Relaxed structures from a DFT study of the asymmetric 50.1° grain boundary (2 -3 0)/(-2 8 -7) (Σ39) in CsCl-type NiAl

They can include metastable forms and reference structures, such as a clean host or a free molecule. Learned potentials proposed many of the starting structures, and made any amorphous part.

A form of the boundary (125 Al and 125 Ni atoms), relaxed in r2SCAN:
250
Lattice="8.5913 0 -0.0041 -2.8638 10.3254 -0.0007 3.5735 2.2684 33.7838" pbc="T T T"
Ni 4.296 0 0
Ni -1.449 10.32 -0.002
Ni 4.296 10.324 0.003
Al 0.002 8.34 0.369
Al 2.863 8.336 0.366
Al 5.721 8.339 0.366
Ni -1.432 6.348 0.767
Ni 1.431 6.337 0.788
Ni 4.294 6.341 0.774
Al 0.002 4.361 1.205
Al 2.864 4.358 1.197
Al 5.729 4.363 1.196
Ni 1.43 2.366 1.633
Ni 4.3 2.378 1.624
Ni 7.16 2.379 1.612
Al 2.865 0.398 2.008
Al 5.726 0.4 2.016
Al 8.588 0.401 2.016
Ni -1.441 8.733 2.328
Ni 1.435 8.734 2.339
Ni 4.29 8.73 2.347
Al -0.008 6.747 2.745
Al 5.733 6.745 2.739
Al 2.859 6.745 2.753
Ni 4.305 4.749 3.164
Ni 1.432 4.763 3.184
Ni 7.157 4.777 3.177
Al -0.003 2.779 3.604
Al 2.873 2.771 3.596
Al 5.736 2.771 3.596
Ni 1.447 0.821 4.055
Ni 4.283 0.798 4.067
Ni 7.154 0.821 4.061
Al 0 9.121 4.298
Al 2.869 9.14 4.341
Al 5.691 9.142 4.319
Ni 1.394 7.122 4.725
Ni 4.316 7.118 4.689
Ni 7.155 7.123 4.738
Al 2.894 5.164 5.135
Al 0.006 5.149 5.159
Al 5.717 5.143 5.153
Ni 1.467 3.205 5.553
Ni 4.31 3.155 5.556
Ni 7.158 3.17 5.601
Al 5.699 1.209 6.089
Al 8.61 1.221 6.082
Al 2.88 1.167 6.206
Ni -1.472 9.517 6.152
Ni 1.421 9.471 6.257
Ni 4.267 9.609 6.405
Al 2.871 7.537 6.574
Al -0.142 7.592 6.748
Al 5.723 7.562 6.661
Ni 7.152 5.503 7.095
Ni 1.48 5.556 7.108
Ni 4.332 5.663 7.167
Al 2.968 3.666 7.484
Al 0.066 3.537 7.574
Al 5.738 3.538 7.583
Ni 7.194 1.536 8.168
Al 5.946 9.724 8.25
Ni -0.095 9.916 8.265
Ni 1.42 7.808 8.367
Al 2.556 10.035 8.367
Ni 4.197 1.841 8.533
Ni 4.165 8.017 8.482
Al 1.645 1.657 8.827
Al 0.118 5.895 9.076
Al 5.941 6.326 9.106
Ni 7.203 4.126 9.346
Ni 1.705 4.064 9.385
Ni 4.438 4.434 9.404
Al 2.901 6.273 9.497
Al -0.518 8.257 9.962
Al 4.33 9.439 10.346
Ni 2.022 8.738 10.378
Ni 6.717 10.215 10.48
Al 0.516 10.709 10.507
Ni 5.711 1.059 10.597
Al 8.005 1.841 10.574
Al 4.086 2.897 11.056
Ni 1.759 2.315 11.168
Ni 7.357 6.235 11.233
Ni 6.391 3.575 11.397
Al 0.274 4.297 11.351
Ni 2.685 4.892 11.54
Al 5.014 5.585 11.553
Al 1.238 6.905 11.793
Ni 3.649 7.606 11.997
Al 6.123 8.26 12.022
Ni -0.062 8.984 12.252
Al 2.32 9.679 12.458
Ni 4.74 10.324 12.479
Al 7.056 10.937 12.743
Ni 3.677 1.275 12.832
Al 6.069 1.883 12.96
Ni 8.419 2.594 13.073
Al 2.241 3.254 13.291
Ni 4.63 3.891 13.341
Al 7.017 4.627 13.422
Ni 0.831 5.24 13.591
Al 3.198 5.899 13.712
Ni 5.569 6.597 13.76
Al 7.964 7.209 13.887
Ni 1.746 7.882 14.086
Al 4.158 8.558 14.213
Ni 6.548 9.174 14.34
Al 0.336 9.86 14.53
Ni 2.703 10.529 14.682
Al 5.109 11.179 14.788
Ni 1.768 1.523 14.979
Al 4.169 2.196 15.079
Ni 6.563 2.872 15.165
Al 8.942 3.527 15.32
Ni 2.768 4.2 15.47
Al 5.135 4.863 15.56
Ni 7.526 5.518 15.655
Al 1.307 6.168 15.84
Ni 3.679 6.826 15.958
Al 6.062 7.469 16.061
Ni -0.146 8.119 16.202
Al 2.236 8.791 16.371
Ni 4.617 9.434 16.488
Al 7.009 10.099 16.608
Ni 0.803 10.789 16.769
Al 3.211 11.456 16.892
Ni 8.481 1.798 17.017
Al 2.276 2.488 17.178
Ni 4.667 3.153 17.298
Al 7.049 3.796 17.415
Ni 9.431 4.468 17.584
Al 3.223 5.118 17.725
Ni 5.605 5.761 17.828
Al 7.978 6.419 17.946
Ni 1.759 7.069 18.131
Al 4.149 7.724 18.226
Ni 6.517 8.387 18.316
Al 0.342 9.06 18.466
Ni 2.722 9.715 18.621
Al 5.116 10.391 18.707
Ni 7.517 11.064 18.807
Al 4.176 1.408 18.998
Ni 6.582 2.058 19.104
Al 8.949 2.727 19.256
Ni 2.737 3.413 19.445
Al 5.127 4.029 19.573
Ni 7.538 4.705 19.7
Al 1.321 5.378 19.899
Ni 3.716 5.99 20.025
Al 6.086 6.687 20.074
Ni 8.454 7.347 20.195
Al 2.268 7.96 20.364
Ni 4.655 8.696 20.445
Al 7.043 9.333 20.495
Ni 0.865 9.993 20.713
Al 3.215 10.704 20.826
Al 2.229 1.65 21.042
Ni 5.608 11.312 20.954
Ni 4.544 2.263 21.307
Al 6.965 2.908 21.328
Ni 9.347 3.602 21.534
Al 3.162 4.327 21.764
Ni 5.636 4.981 21.789
Al 8.046 5.682 21.993
Al 4.271 7.002 22.233
Ni 6.6 7.695 22.246
Al 9.011 8.29 22.435
Ni 2.893 9.012 22.389
Ni 1.928 6.352 22.553
Ni 7.526 10.272 22.618
Al 5.198 9.69 22.73
Al 1.28 10.746 23.212
Ni 3.573 11.528 23.189
Al 8.768 1.878 23.279
Ni 2.568 2.372 23.306
Al 4.955 3.148 23.44
Ni 7.263 3.849 23.408
Al 9.803 4.33 23.824
Al 6.383 6.314 24.289
Ni 4.847 8.153 24.382
Ni 2.082 8.461 24.44
Ni 7.58 8.523 24.401
Al 3.344 6.261 24.68
Al 9.167 6.691 24.71
Al 7.639 10.93 24.959
Ni 5.12 4.57 25.304
Ni 5.088 10.746 25.253
Al 6.729 2.552 25.419
Ni 7.865 4.779 25.419
Ni 9.379 2.671 25.521
Al 3.338 2.863 25.536
Ni 2.091 11.051 25.618
Al 3.547 9.049 26.203
Al 9.219 9.05 26.212
Al 6.316 8.921 26.302
Ni 4.953 6.924 26.619
Ni 7.805 7.031 26.678
Ni 2.133 7.084 26.691
Al 9.427 4.995 27.038
Al 3.562 5.025 27.125
Al 6.413 5.05 27.212
Ni 5.018 2.978 27.381
Ni 7.864 3.116 27.529
Ni 10.756 3.07 27.634
Al 6.405 11.42 27.58
Al 0.675 11.366 27.704
Al 3.586 11.378 27.697
Ni 2.127 9.417 28.185
Ni 4.975 9.432 28.23
Ni 7.818 9.382 28.233
Al 3.568 7.444 28.632
Al 9.278 7.438 28.627
Al 6.391 7.423 28.651
Ni 2.129 5.464 29.048
Ni 4.969 5.469 29.097
Ni 7.89 5.465 29.061
Al 6.416 3.447 29.444
Al 3.594 3.445 29.467
Al 9.285 3.466 29.488
Ni 2.131 11.765 29.725
Ni 5.002 11.789 29.719
Ni 7.838 11.766 29.731
Al 3.549 9.816 30.19
Al 6.412 9.816 30.19
Al 9.288 9.808 30.182
Ni 2.127 7.81 30.609
Ni 4.98 7.838 30.622
Ni 7.853 7.824 30.602
Al 3.552 5.842 31.047
Al 6.426 5.842 31.033
Al 9.292 5.84 31.041
Ni 4.995 3.857 31.439
Ni 7.849 3.853 31.447
Ni 10.726 3.854 31.458
Al 0.696 12.186 31.77
Al 3.559 12.187 31.77
Al 6.419 12.189 31.777
Ni 2.125 10.208 32.174
Ni 4.985 10.209 32.162
Ni 7.855 10.221 32.153
Al 3.556 8.224 32.59
Al 6.421 8.229 32.589
Al 9.283 8.226 32.581
Ni 4.991 6.246 33.012
Ni 10.717 6.239 33.019
Ni 7.854 6.25 32.998
Al 3.563 4.248 33.42
Al 9.283 4.247 33.417
Al 6.422 4.251 33.42

A form of the boundary (115 Al and 115 Ni atoms), relaxed in r2SCAN:
230
Lattice="8.5913 0 -0.0011 -2.8638 10.3254 -0.0022 -1.043 4.9151 31.2545" pbc="T T T"
Al 4.296 0 0
Al 4.292 10.318 0.008
Ni -0.01 8.332 0.358
Ni 2.854 8.313 0.384
Ni 5.74 8.339 0.386
Al 1.418 6.345 0.801
Al -1.428 6.354 0.807
Al 4.3 6.361 0.796
Ni -0.014 4.337 1.189
Ni 2.869 4.369 1.177
Ni 5.73 4.362 1.175
Al 1.445 2.38 1.6
Al 4.298 2.392 1.627
Al 7.151 2.366 1.634
Ni 0.014 0.411 1.994
Ni 2.891 0.416 1.971
Ni 5.71 0.38 2.006
Al 1.377 8.713 2.326
Al -1.402 8.738 2.364
Al 4.318 8.745 2.365
Ni 0.003 6.733 2.833
Ni 2.852 6.747 2.796
Ni 5.716 6.781 2.792
Al 1.424 4.737 3.127
Al 7.111 4.748 3.14
Al 4.295 4.769 3.129
Ni 0.033 2.745 3.598
Ni 2.852 2.795 3.676
Ni 5.707 2.795 3.66
Al 1.518 0.775 3.945
Al 4.324 0.814 4.013
Al 7.131 0.759 4.019
Ni 2.738 9.053 4.164
Ni 5.869 9.148 4.312
Ni 0.04 9.105 4.427
Al -1.416 7.136 4.791
Al 4.266 7.308 4.834
Al 1.416 7.05 4.921
Ni -0.063 5.058 4.972
Ni 2.87 5.133 5.007
Ni 5.623 5.236 5.091
Al 7.192 3.106 5.584
Al 4.299 3.275 5.664
Ni 0.167 1.285 5.783
Al 1.513 3.255 5.869
Ni 2.934 1.147 5.972
Ni 4.279 9.701 6.045
Ni 5.669 1.411 6.111
Al 1.731 9.495 6.239
Al -1.67 9.594 6.519
Ni 5.81 7.269 6.777
Al 7.131 5.246 6.953
Ni 1.155 5.471 7.01
Al 3.635 5.854 7.067
Al -0.163 7.553 7.403
Al 4.108 8.468 7.861
Ni 1.612 1.602 8.022
Ni 0.247 9.882 7.987
Al 5.002 11.215 7.957
Al 4.111 1.995 8.149
Ni 2.788 10.433 8.156
Ni 6.539 2.954 8.271
Al 0.379 3.586 8.483
Ni 2.842 4.17 8.666
Al 5.235 4.822 8.938
Ni -0.897 5.547 9.155
Al 1.456 6.194 9.216
Al 6.198 7.508 9.33
Ni 3.816 6.744 9.388
Al 2.251 8.785 9.733
Ni -0.056 8.125 9.757
Al -1.484 10.142 9.775
Ni 4.685 9.514 9.916
Ni 0.928 10.783 10.143
Ni -0.066 1.787 10.197
Al 3.273 11.509 10.205
Al 2.293 2.421 10.328
Ni 4.641 3.063 10.489
Al 7.08 3.752 10.683
Ni 0.885 4.404 10.842
Al 3.276 5.047 11.003
Ni 5.676 5.785 11.123
Al -0.527 6.424 11.353
Ni 1.88 7.085 11.444
Al 4.261 7.761 11.56
Ni -1.967 8.48 11.609
Al 0.444 9.091 11.881
Ni 2.847 9.759 11.972
Al 5.225 10.444 12.062
Ni -0.988 11.066 12.115
Al 1.384 11.731 12.326
Ni 6.636 2.067 12.448
Al 0.413 2.701 12.536
Ni 2.769 3.347 12.656
Al 5.173 4.027 12.809
Ni -1.045 4.676 12.974
Al 1.366 5.341 13.111
Ni 3.754 6.024 13.221
Al 6.156 6.701 13.376
Ni -0.029 7.343 13.564
Al 2.354 8.018 13.674
Ni 4.754 8.708 13.774
Al -1.46 9.351 13.907
Ni 0.941 10.011 14.095
Al 3.311 10.684 14.197
Ni -2.898 11.337 14.307
Al -0.522 11.977 14.416
Ni 4.717 2.321 14.582
Al 7.102 2.981 14.699
Ni 0.897 3.621 14.807
Al 3.279 4.291 14.924
Ni 5.66 4.952 15.088
Al -0.543 5.611 15.227
Ni 1.855 6.269 15.355
Al 4.246 6.955 15.47
Ni 6.636 7.616 15.627
Al 0.435 8.277 15.786
Ni 2.826 8.963 15.9
Al 5.223 9.621 16.029
Ni -0.98 10.281 16.168
Al 1.401 10.942 16.331
Ni 3.783 11.612 16.449
Al -2.421 12.252 16.556
Ni -0.036 12.911 16.673
Al 5.202 3.256 16.839
Ni 7.579 3.895 16.949
Al 1.369 4.548 17.059
Ni 3.739 5.221 17.161
Al 6.14 5.882 17.349
Ni -0.074 6.524 17.481
Al 2.326 7.215 17.581
Ni 4.709 7.889 17.691
Al -1.476 8.532 17.879
Ni 0.926 9.209 18.034
Al 3.314 9.891 18.145
Ni 5.725 10.557 18.281
Al -0.493 11.206 18.446
Ni 1.911 11.885 18.6
Al 4.268 12.531 18.719
Ni -1.956 13.166 18.808
Al 3.296 3.502 18.929
Ni 5.669 4.166 19.141
Al -0.544 4.789 19.194
Ni 1.833 5.474 19.284
Al 4.236 6.141 19.375
Ni 6.647 6.753 19.647
Al 0.419 7.472 19.696
Ni 2.801 8.147 19.812
Al 5.207 8.809 19.902
Ni -0.995 9.447 20.133
Al 1.404 10.186 20.252
Ni 3.795 10.829 20.413
Al -2.399 11.481 20.572
Ni 0.039 12.17 20.766
Al 2.387 12.811 20.928
Al 1.407 3.723 21.051
Ni 3.753 4.449 21.113
Ni 4.746 13.446 21.059
Ni -0.005 5.718 21.339
Al 6.165 5.091 21.481
Al 2.429 6.448 21.523
Ni 4.736 7.108 21.498
Al -1.518 7.724 21.925
Ni 0.865 8.489 21.867
Al 3.225 9.039 22.04
Ni 5.577 9.685 22.101
Al -0.555 10.41 22.317
Ni 1.838 11.063 22.59
Al 4.301 11.646 22.773
Ni -1.859 12.278 22.984
Ni 1.892 4.8 23.1
Al 0.57 13.237 23.107
Ni 3.069 13.631 23.234
Al -0.322 4.018 23.299
Ni 4.433 5.35 23.269
Al 0.572 6.765 23.395
Al 4.844 7.68 23.852
Al 1.046 9.379 24.189
Ni 3.525 9.762 24.246
Al -2.451 9.987 24.302
Ni -1.13 7.963 24.479
Al 6.35 5.638 24.737
Al 2.949 5.737 25.017
Ni -0.988 13.822 25.145
Ni 0.401 5.531 25.21
Ni 1.746 14.086 25.283
Al 3.168 11.977 25.387
Ni 4.513 13.947 25.473
Al 0.382 11.957 25.592
Al -2.512 12.126 25.671
Ni -0.942 9.997 26.165
Ni 1.81 10.1 26.249
Al 3.265 8.183 26.335
Ni 4.744 10.174 26.284
Al 0.415 7.924 26.421
Al 6.096 8.097 26.465
Ni 4.641 6.127 26.829
Ni -1.189 6.085 26.943
Ni 1.942 6.18 27.091
Al 0.356 14.418 27.243
Al -2.45 14.473 27.237
Al 3.162 14.457 27.311
Ni -1.026 12.438 27.595
Ni 1.828 12.437 27.579
Ni 4.647 12.487 27.657
Al -2.431 10.485 28.116
Al 0.386 10.464 28.126
Al 3.256 10.496 28.129
Ni 4.677 8.5 28.422
Ni -1.036 8.452 28.464
Ni 1.829 8.486 28.46
Al 0.362 6.487 28.891
Al 3.303 6.52 28.93
Al 6.082 6.494 28.892
Ni -1.029 14.853 29.25
Ni 1.79 14.816 29.285
Ni 4.667 14.822 29.261
Al 0.382 12.841 29.628
Al -2.47 12.867 29.621
Al 3.235 12.852 29.656
Ni -1.05 10.871 30.081
Ni 1.812 10.864 30.079
Ni 4.694 10.896 30.067
Al 6.109 8.878 30.449
Al 0.381 8.872 30.459
Al 3.262 8.888 30.454
Ni -1.059 6.893 30.87
Ni 1.826 6.92 30.872
Ni 4.69 6.901 30.898
Al 0.388 4.915 31.248

A form of the boundary (114 Al and 114 Ni atoms), relaxed in r2SCAN:
228
Lattice="8.5913 0 0.0036 -2.8638 10.3254 0.0028 2.954 0.679 30.8668" pbc="T T T"
Ni 1.429 5.147 0
Ni -1.432 5.163 0
Ni 4.299 5.179 0.006
Al -0.006 3.166 0.381
Al 2.87 3.172 0.381
Al 5.725 3.172 0.379
Ni 1.432 1.187 0.793
Ni 4.299 1.185 0.815
Ni 7.157 1.177 0.801
Al 0.005 9.528 1.192
Al 2.856 9.521 1.184
Al 5.732 9.526 1.19
Ni -1.422 7.539 1.606
Ni 1.428 7.524 1.614
Ni 4.292 7.526 1.603
Al 0.008 5.552 1.992
Al 2.854 5.551 1.987
Al 5.728 5.561 1.989
Ni 1.422 3.543 2.353
Ni 4.303 3.57 2.352
Ni 7.157 3.561 2.355
Al -0.009 1.585 2.796
Al 2.874 1.587 2.785
Al 5.725 1.593 2.799
Ni 1.441 9.941 3.18
Ni 4.293 9.916 3.158
Ni -1.432 9.95 3.18
Al 2.856 7.943 3.578
Al -0.01 7.954 3.583
Al 5.746 7.951 3.568
Ni 1.444 5.976 4.025
Ni 4.266 5.967 3.988
Ni 7.175 5.986 3.962
Al -0.036 3.968 4.324
Al 2.86 3.953 4.295
Al 5.732 3.973 4.318
Ni 1.464 1.969 4.788
Ni 7.136 2.019 4.821
Ni 4.276 1.994 4.86
Al 0.032 10.316 5.144
Al 5.706 10.321 5.148
Al 2.883 10.368 5.143
Ni 1.42 8.348 5.519
Ni 4.314 8.33 5.493
Ni -1.43 8.345 5.646
Al 5.725 6.377 5.914
Al 0.02 6.365 6.004
Ni 1.405 4.303 6.143
Ni 4.294 4.302 6.178
Al 2.888 6.317 6.163
Ni 7.084 4.417 6.315
Al 8.617 2.353 6.749
Al 5.755 2.466 6.888
Ni 1.459 0.395 6.983
Al 2.886 2.463 7.041
Ni 4.333 0.433 7.113
Ni 7.211 0.501 7.145
Al 2.914 8.853 7.329
Al 5.7 8.574 7.655
Al -0.1 8.869 7.715
Ni 7.215 6.57 7.997
Al 0.066 4.504 8.131
Ni 2.667 4.748 8.192
Al 5.134 5.144 8.186
Al 1.332 6.804 8.605
Ni 3.794 7.127 8.62
Ni 7.686 2.258 9.138
Al 9.294 0.398 9.198
Ni 3.041 0.925 9.163
Ni 1.718 9.163 9.224
Al 5.515 1.148 9.298
Ni 4.278 9.659 9.268
Al 1.882 2.941 9.688
Ni 4.418 3.416 9.763
Al 6.793 4.261 10.059
Ni 0.688 4.979 10.317
Al 3.048 5.514 10.375
Ni 5.437 6.233 10.363
Al -0.839 6.931 10.399
Ni 1.509 7.469 10.947
Al 3.837 8.09 10.886
Ni 6.216 8.846 10.933
Al 0.032 9.499 10.946
Al 7.633 0.505 11.302
Ni 2.45 10.051 11.344
Ni 1.465 1.127 11.406
Al 3.821 1.751 11.476
Ni 6.171 2.407 11.54
Al 8.602 3.109 11.776
Ni 2.428 3.762 12.018
Al 4.852 4.439 12.066
Ni 7.255 5.192 12.217
Al 1.032 5.783 12.531
Ni 3.422 6.415 12.619
Al 5.791 7.118 12.641
Ni -0.46 7.823 12.731
Al 1.971 8.411 13.063
Ni 4.365 9.09 13.111
Al 6.729 9.769 13.155
Ni 0.519 10.396 13.257
Al 5.769 0.751 13.438
Ni 8.167 1.411 13.521
Al 1.941 2.051 13.694
Ni 4.309 2.717 13.75
Al 6.707 3.382 13.867
Ni 0.487 4.031 14.121
Al 2.906 4.688 14.279
Ni 5.295 5.394 14.315
Al 7.699 6.079 14.49
Ni 1.525 6.695 14.771
Al 3.894 7.368 14.846
Ni 6.275 8.068 14.878
Al 0.065 8.7 15.045
Ni 2.463 9.349 15.242
Al 4.835 10.028 15.332
Ni 1.483 0.345 15.433
Al 3.847 0.976 15.541
Ni 6.219 1.656 15.632
Al 8.616 2.305 15.828
Ni 2.407 2.937 15.995
Al 4.787 3.637 16.028
Ni 7.157 4.309 16.102
Al 0.983 4.925 16.383
Ni 3.387 5.611 16.558
Al 5.775 6.317 16.594
Ni 8.195 6.973 16.752
Al 1.975 7.623 17.007
Ni 4.373 8.288 17.123
Al 6.741 8.953 17.179
Ni 0.515 9.594 17.353
Al 2.913 10.253 17.436
Ni 8.162 0.609 17.616
Al 1.952 1.235 17.718
Ni 4.316 1.915 17.762
Al 6.711 2.594 17.81
Ni 9.142 3.181 18.142
Al 2.89 3.886 18.232
Ni 5.259 4.589 18.254
Al 7.65 5.222 18.342
Ni 1.427 5.812 18.656
Al 3.829 6.565 18.807
Ni 6.253 7.242 18.855
Al 0.079 7.895 19.098
Ni 2.511 8.598 19.333
Al 4.861 9.253 19.397
Ni 6.232 0.954 19.529
Ni 7.216 9.877 19.467
Al 1.049 10.5 19.571
Al 8.65 1.506 19.927
Ni 2.465 2.159 19.94
Ni 7.173 3.535 19.926
Al 4.845 2.914 19.988
Al 9.52 4.073 20.474
Ni 3.244 4.771 20.51
Al 5.634 5.49 20.498
Ni 7.994 6.025 20.557
Al 1.889 6.744 20.814
Ni 4.264 7.588 21.11
Al 6.8 8.063 21.185
Ni 4.403 1.346 21.605
Ni 6.963 1.841 21.649
Al 3.166 9.857 21.575
Ni 0.996 8.746 21.736
Ni 5.64 10.08 21.71
Al -0.612 10.607 21.676
Ni 4.887 3.877 22.253
Al 7.349 4.201 22.269
Al 3.547 5.86 22.688
Ni 6.014 6.256 22.682
Al 8.616 6.5 22.743
Ni 1.466 4.434 22.876
Al 8.781 2.135 23.159
Al 2.981 2.431 23.218
Al 5.767 2.151 23.544
Ni 1.471 10.504 23.729
Al 5.795 8.541 23.832
Ni 4.349 10.571 23.76
Ni 7.223 10.609 23.89
Al 2.926 8.538 23.985
Al 0.064 8.652 24.124
Ni 1.597 6.588 24.558
Al 5.793 4.687 24.71
Ni 4.387 6.703 24.695
Ni 7.276 6.701 24.731
Al 8.661 4.64 24.869
Al 2.956 4.628 24.959
Ni 10.111 2.659 25.228
Ni 4.368 2.674 25.38
Ni 7.262 2.656 25.354
Al 5.798 0.637 25.73
Al 2.976 0.684 25.725
Al 8.65 0.688 25.729
Ni 4.405 9.011 26.013
Ni 1.546 8.986 26.052
Ni 7.218 9.035 26.085
Al 8.718 7.037 26.549
Al 2.95 7.031 26.555
Al 5.822 7.051 26.578
Ni 7.237 5.028 26.848
Ni 1.507 5.018 26.911
Ni 4.416 5.037 26.885
Al 2.936 3.054 27.305
Al 5.825 3.061 27.296
Al 8.692 3.05 27.29
Ni 4.389 1.089 27.715
Ni 7.241 1.063 27.693
Ni 10.114 1.054 27.694
Al 2.956 9.411 28.074
Al 5.807 9.417 28.088
Al 8.691 9.42 28.078
Ni 1.525 7.444 28.519
Ni 4.379 7.434 28.521
Ni 7.259 7.462 28.52
Al 2.953 5.443 28.884
Al 5.828 5.453 28.886
Al 8.673 5.452 28.882
Ni 4.39 3.479 29.27
Ni 7.253 3.48 29.259
Ni 10.104 3.465 29.267
Al 2.949 1.479 29.683
Al 5.825 1.483 29.689
Al 8.677 1.476 29.681
Ni 1.525 9.827 30.072
Ni 4.383 9.819 30.058
Ni 7.249 9.818 30.08
Al 2.957 7.833 30.494
Al 5.811 7.832 30.492
Al 8.687 7.838 30.492
